Relaxed structures from a DFT study of CH4 adsorbed on bare Ti(0001)

They can include metastable forms and reference structures, such as a clean host or a free molecule. Learned potentials proposed many of the starting structures, and made any amorphous part.

A slab (CH4Ti64, net moment 0.6 μB), relaxed in r2SCAN+rVV10 with the first 32 atoms held:
69
Lattice="11.7103 0 0 -5.8552 10.1414 0 0 0 24" pbc="T T F"
Ti 0 1.69 5
Ti 2.928 1.69 5
Ti 5.855 1.69 5
Ti 8.783 1.69 5
Ti -1.464 4.226 5
Ti 1.464 4.226 5
Ti 4.391 4.226 5
Ti 7.319 4.226 5
Ti -2.928 6.761 5
Ti 0 6.761 5
Ti 2.928 6.761 5
Ti 5.855 6.761 5
Ti -4.391 9.296 5
Ti -1.464 9.296 5
Ti 1.464 9.296 5
Ti 4.391 9.296 5
Ti 1.464 0.845 7.313
Ti 4.391 0.845 7.313
Ti 7.319 0.845 7.313
Ti 10.246 0.845 7.313
Ti 0 3.381 7.313
Ti 2.928 3.381 7.313
Ti 5.855 3.381 7.313
Ti 8.783 3.381 7.313
Ti -1.464 5.916 7.313
Ti 1.464 5.916 7.313
Ti 4.391 5.916 7.313
Ti 7.319 5.916 7.313
Ti -2.928 8.451 7.313
Ti 0 8.451 7.313
Ti 2.928 8.451 7.313
Ti 5.855 8.451 7.313
Ti 0.02 1.679 9.779
Ti 2.913 1.68 9.781
Ti 5.858 1.695 9.771
Ti 8.787 1.695 9.771
Ti -1.465 4.22 9.771
Ti 1.469 4.237 9.768
Ti 4.399 4.218 9.771
Ti 7.322 4.225 9.778
Ti -2.93 6.758 9.771
Ti 0.004 6.759 9.776
Ti 2.929 6.761 9.776
Ti 5.866 6.759 9.771
Ti -4.389 9.315 9.781
Ti -1.451 9.289 9.768
Ti 1.468 9.294 9.776
Ti 4.385 9.287 9.768
Ti 1.464 0.846 12.021
Ti 4.392 0.845 11.961
Ti 7.32 0.847 11.97
Ti 10.247 0.845 11.96
Ti 0.001 3.382 11.96
Ti 2.927 3.381 11.964
Ti 5.857 3.381 11.98
Ti 8.782 3.382 11.979
Ti -1.464 5.916 11.97
Ti 1.465 5.919 11.98
Ti 4.392 5.916 11.968
Ti 7.32 5.915 11.98
Ti -2.927 8.452 11.961
Ti 0.002 8.451 11.979
Ti 2.926 8.45 11.98
Ti 5.855 8.452 11.964
H 2.193 0.442 14.835
H 0.635 1.321 14.878
C 1.414 0.852 15.483
H 0.977 0.045 16.067
H 1.857 1.6 16.139

A slab (CH4Ti64, net moment 0.6 μB), relaxed in r2SCAN+rVV10 with the first 32 atoms held:
69
Lattice="11.7103 0 0 -5.8552 10.1414 0 0 0 24" pbc="T T F"
Ti 0 1.69 5
Ti 2.928 1.69 5
Ti 5.855 1.69 5
Ti 8.783 1.69 5
Ti -1.464 4.226 5
Ti 1.464 4.226 5
Ti 4.391 4.226 5
Ti 7.319 4.226 5
Ti -2.928 6.761 5
Ti 0 6.761 5
Ti 2.928 6.761 5
Ti 5.855 6.761 5
Ti -4.391 9.296 5
Ti -1.464 9.296 5
Ti 1.464 9.296 5
Ti 4.391 9.296 5
Ti 1.464 0.845 7.313
Ti 4.391 0.845 7.313
Ti 7.319 0.845 7.313
Ti 10.246 0.845 7.313
Ti 0 3.381 7.313
Ti 2.928 3.381 7.313
Ti 5.855 3.381 7.313
Ti 8.783 3.381 7.313
Ti -1.464 5.916 7.313
Ti 1.464 5.916 7.313
Ti 4.391 5.916 7.313
Ti 7.319 5.916 7.313
Ti -2.928 8.451 7.313
Ti 0 8.451 7.313
Ti 2.928 8.451 7.313
Ti 5.855 8.451 7.313
Ti -0.022 1.674 9.784
Ti 2.929 1.699 9.77
Ti 5.862 1.698 9.769
Ti 8.812 1.675 9.784
Ti -1.458 4.243 9.765
Ti 1.476 4.215 9.769
Ti 4.395 4.224 9.78
Ti 7.316 4.218 9.768
Ti -2.922 6.76 9.778
Ti 0 6.762 9.777
Ti 2.943 6.758 9.769
Ti 5.85 6.756 9.769
Ti -4.372 9.287 9.765
Ti -1.459 9.293 9.777
Ti 1.452 9.284 9.766
Ti 4.395 9.325 9.783
Ti 1.466 0.844 11.957
Ti 4.393 0.848 11.965
Ti 7.321 0.843 11.957
Ti 10.249 0.846 12.046
Ti 0.002 3.382 11.956
Ti 2.932 3.382 11.982
Ti 5.856 3.381 11.981
Ti 8.785 3.383 11.954
Ti -1.462 5.921 11.983
Ti 1.466 5.915 11.964
Ti 4.393 5.913 11.982
Ti 7.319 5.915 11.966
Ti -2.923 8.45 11.982
Ti -0.003 8.449 11.983
Ti 2.928 8.451 11.956
Ti 5.858 8.451 11.954
H 10.266 1.732 14.717
H 4.39 10.079 14.718
C 10.259 0.835 15.343
H 9.368 0.846 15.968
H 11.158 0.826 15.957

A slab (CH4Ti64, net moment 0.6 μB), relaxed in r2SCAN+rVV10 with the first 32 atoms held:
69
Lattice="11.7103 0 0 -5.8552 10.1414 0 0 0 24" pbc="T T F"
Ti 0 1.69 5
Ti 2.928 1.69 5
Ti 5.855 1.69 5
Ti 8.783 1.69 5
Ti -1.464 4.226 5
Ti 1.464 4.226 5
Ti 4.391 4.226 5
Ti 7.319 4.226 5
Ti -2.928 6.761 5
Ti 0 6.761 5
Ti 2.928 6.761 5
Ti 5.855 6.761 5
Ti -4.391 9.296 5
Ti -1.464 9.296 5
Ti 1.464 9.296 5
Ti 4.391 9.296 5
Ti 1.464 0.845 7.313
Ti 4.391 0.845 7.313
Ti 7.319 0.845 7.313
Ti 10.246 0.845 7.313
Ti 0 3.381 7.313
Ti 2.928 3.381 7.313
Ti 5.855 3.381 7.313
Ti 8.783 3.381 7.313
Ti -1.464 5.916 7.313
Ti 1.464 5.916 7.313
Ti 4.391 5.916 7.313
Ti 7.319 5.916 7.313
Ti -2.928 8.451 7.313
Ti 0 8.451 7.313
Ti 2.928 8.451 7.313
Ti 5.855 8.451 7.313
Ti 0.003 1.689 9.776
Ti 2.929 1.69 9.776
Ti 5.862 1.688 9.772
Ti 8.781 1.688 9.773
Ti -1.455 4.22 9.771
Ti 1.466 4.224 9.776
Ti 4.387 4.221 9.771
Ti 7.322 4.236 9.777
Ti -2.936 6.754 9.777
Ti 0.001 6.763 9.773
Ti 2.931 6.763 9.773
Ti 5.868 6.754 9.778
Ti -4.389 9.303 9.771
Ti -1.458 9.292 9.772
Ti 1.466 9.295 9.777
Ti 4.391 9.292 9.773
Ti 1.464 0.847 11.979
Ti 4.392 0.845 11.972
Ti 7.319 0.845 11.978
Ti 10.246 0.845 11.972
Ti 0.001 3.38 11.979
Ti 2.926 3.38 11.979
Ti 5.855 3.381 11.965
Ti 8.783 3.381 11.967
Ti -1.464 5.916 11.966
Ti 1.464 5.917 11.972
Ti 4.391 5.915 11.968
Ti 7.319 5.916 12.001
Ti -2.928 8.452 11.966
Ti 0 8.452 11.978
Ti 2.927 8.452 11.978
Ti 5.856 8.452 11.968
H 6.813 5.187 15.117
H 7.656 6.759 15.111
H 8.529 5.28 15.576
C 7.571 5.795 15.614
H 7.278 5.956 16.65

A slab (CH4Ti64, net moment 0.6 μB), relaxed in r2SCAN+rVV10 with the first 32 atoms held:
69
Lattice="11.7103 0 0 -5.8552 10.1414 0 0 0 24" pbc="T T F"
Ti 0 1.69 5
Ti 2.928 1.69 5
Ti 5.855 1.69 5
Ti 8.783 1.69 5
Ti -1.464 4.226 5
Ti 1.464 4.226 5
Ti 4.391 4.226 5
Ti 7.319 4.226 5
Ti -2.928 6.761 5
Ti 0 6.761 5
Ti 2.928 6.761 5
Ti 5.855 6.761 5
Ti -4.391 9.296 5
Ti -1.464 9.296 5
Ti 1.464 9.296 5
Ti 4.391 9.296 5
Ti 1.464 0.845 7.313
Ti 4.391 0.845 7.313
Ti 7.319 0.845 7.313
Ti 10.246 0.845 7.313
Ti 0 3.381 7.313
Ti 2.928 3.381 7.313
Ti 5.855 3.381 7.313
Ti 8.783 3.381 7.313
Ti -1.464 5.916 7.313
Ti 1.464 5.916 7.313
Ti 4.391 5.916 7.313
Ti 7.319 5.916 7.313
Ti -2.928 8.451 7.313
Ti 0 8.451 7.313
Ti 2.928 8.451 7.313
Ti 5.855 8.451 7.313
Ti 0.012 1.684 9.775
Ti 2.922 1.684 9.776
Ti 5.857 1.692 9.773
Ti 8.786 1.692 9.772
Ti -1.463 4.222 9.773
Ti 1.467 4.23 9.771
Ti 4.397 4.222 9.773
Ti 7.322 4.224 9.776
Ti -2.927 6.759 9.773
Ti 0.004 6.759 9.776
Ti 2.929 6.76 9.776
Ti 5.862 6.76 9.773
Ti -4.389 9.305 9.777
Ti -1.456 9.292 9.772
Ti 1.467 9.295 9.776
Ti 4.39 9.29 9.771
Ti 1.464 0.846 11.994
Ti 4.391 0.845 11.969
Ti 7.319 0.846 11.973
Ti 10.247 0.845 11.965
Ti 0.001 3.381 11.967
Ti 2.928 3.381 11.967
Ti 5.857 3.381 11.977
Ti 8.783 3.381 11.978
Ti -1.464 5.916 11.973
Ti 1.464 5.917 11.979
Ti 4.392 5.916 11.972
Ti 7.32 5.915 11.977
Ti -2.927 8.452 11.969
Ti 0.002 8.451 11.977
Ti 2.927 8.451 11.978
Ti 5.855 8.452 11.97
H 1.941 0.712 15.06
H 0.192 0.837 15.373
H 1.219 2.285 15.478
C 1.174 1.212 15.656
H 1.355 1.005 16.709

A slab (CH4Ti64, net moment 11.4 μB), relaxed in rev-vdW-DF2 with the first 32 atoms held:
69
Lattice="11.6682 0 0 -5.8341 10.1049 0 0 0 23.9136" pbc="T T F"
Ti 0 1.684 4.982
Ti 2.917 1.684 4.982
Ti 5.834 1.684 4.982
Ti 8.751 1.684 4.982
Ti -1.459 4.211 4.982
Ti 1.459 4.211 4.982
Ti 4.375 4.211 4.982
Ti 7.293 4.211 4.982
Ti -2.917 6.737 4.982
Ti 0 6.737 4.982
Ti 2.917 6.737 4.982
Ti 5.834 6.737 4.982
Ti -4.375 9.262 4.982
Ti -1.459 9.262 4.982
Ti 1.459 9.262 4.982
Ti 4.375 9.262 4.982
Ti 1.459 0.842 7.287
Ti 4.375 0.842 7.287
Ti 7.293 0.842 7.287
Ti 10.209 0.842 7.287
Ti 0 3.369 7.287
Ti 2.918 3.369 7.287
Ti 5.834 3.369 7.287
Ti 8.751 3.369 7.287
Ti -1.459 5.895 7.287
Ti 1.459 5.895 7.287
Ti 4.375 5.895 7.287
Ti 7.293 5.895 7.287
Ti -2.917 8.421 7.287
Ti 0 8.421 7.287
Ti 2.918 8.421 7.287
Ti 5.834 8.421 7.287
Ti 1.449 4.294 9.64
Ti -1.4 9.229 9.642
Ti 4.299 9.229 9.64
Ti 0.074 1.641 9.681
Ti 2.822 1.64 9.692
Ti 5.808 1.729 9.676
Ti 8.76 1.728 9.685
Ti -1.492 4.181 9.685
Ti 4.393 4.18 9.678
Ti 7.283 4.216 9.696
Ti -2.969 6.737 9.676
Ti -0.001 6.749 9.692
Ti 2.894 6.75 9.693
Ti 5.869 6.737 9.678
Ti 1.447 9.258 9.691
Ti -4.384 9.367 9.693
Ti 4.31 0.814 11.771
Ti 7.29 0.849 11.809
Ti 10.29 0.814 11.771
Ti 0.064 3.313 11.771
Ti 2.862 3.327 11.771
Ti -1.466 5.893 11.809
Ti 4.381 5.891 11.803
Ti -2.926 8.492 11.772
Ti 5.843 8.489 11.771
Ti 5.85 3.37 11.878
Ti 8.741 3.374 11.884
Ti 1.456 5.899 11.871
Ti 7.299 5.88 11.878
Ti 0.007 8.417 11.875
Ti 2.912 8.421 11.87
Ti 1.466 0.838 12.303
H 2.279 0.368 14.317
H 0.653 1.315 14.327
C 1.467 0.838 14.922
H 1.014 0.051 15.534
H 1.925 1.617 15.541

A slab (CH4Ti64, net moment 4.5 μB), relaxed in vdW-DF2 with the first 32 atoms held:
69
Lattice="11.8977 0 0 -5.9488 10.3037 0 0 0 24.384" pbc="T T F"
Ti 0 1.717 5.08
Ti 2.975 1.717 5.08
Ti 5.949 1.717 5.08
Ti 8.924 1.717 5.08
Ti -1.487 4.294 5.08
Ti 1.487 4.294 5.08
Ti 4.461 4.294 5.08
Ti 7.436 4.294 5.08
Ti -2.975 6.869 5.08
Ti 0 6.869 5.08
Ti 2.975 6.869 5.08
Ti 5.949 6.869 5.08
Ti -4.461 9.445 5.08
Ti -1.487 9.445 5.08
Ti 1.487 9.445 5.08
Ti 4.461 9.445 5.08
Ti 1.487 0.859 7.43
Ti 4.461 0.859 7.43
Ti 7.436 0.859 7.43
Ti 10.41 0.859 7.43
Ti 0 3.435 7.43
Ti 2.975 3.435 7.43
Ti 5.949 3.435 7.43
Ti 8.924 3.435 7.43
Ti -1.487 6.011 7.43
Ti 1.487 6.011 7.43
Ti 4.461 6.011 7.43
Ti 7.436 6.011 7.43
Ti -2.975 8.586 7.43
Ti 0 8.586 7.43
Ti 2.975 8.586 7.43
Ti 5.949 8.586 7.43
Ti -0.007 1.72 9.868
Ti 2.962 1.722 9.868
Ti 5.94 1.725 9.868
Ti 8.914 1.725 9.868
Ti -1.498 4.298 9.868
Ti 1.479 4.301 9.866
Ti 4.454 4.297 9.869
Ti 7.427 4.299 9.869
Ti -2.986 6.874 9.868
Ti -0.009 6.874 9.869
Ti 2.965 6.875 9.869
Ti 5.941 6.873 9.867
Ti -1.494 9.449 9.866
Ti 4.449 9.45 9.866
Ti -4.47 9.455 9.869
Ti 1.478 9.45 9.87
Ti 1.491 0.859 12.072
Ti 4.464 0.856 12.062
Ti 7.439 0.859 12.067
Ti 10.412 0.856 12.063
Ti 0.004 3.434 12.062
Ti 2.976 3.434 12.065
Ti 5.953 3.434 12.069
Ti 8.925 3.434 12.069
Ti -1.486 6.009 12.067
Ti 1.49 6.009 12.068
Ti 4.465 6.009 12.067
Ti 7.439 6.008 12.068
Ti -2.969 8.585 12.064
Ti 0.002 8.585 12.068
Ti 2.978 8.585 12.069
Ti 5.949 8.584 12.061
H 2.269 0.416 15.762
H 0.826 1.458 15.781
H -5.292 10.004 16.002
C 1.286 0.567 16.209
H 1.391 0.694 17.286
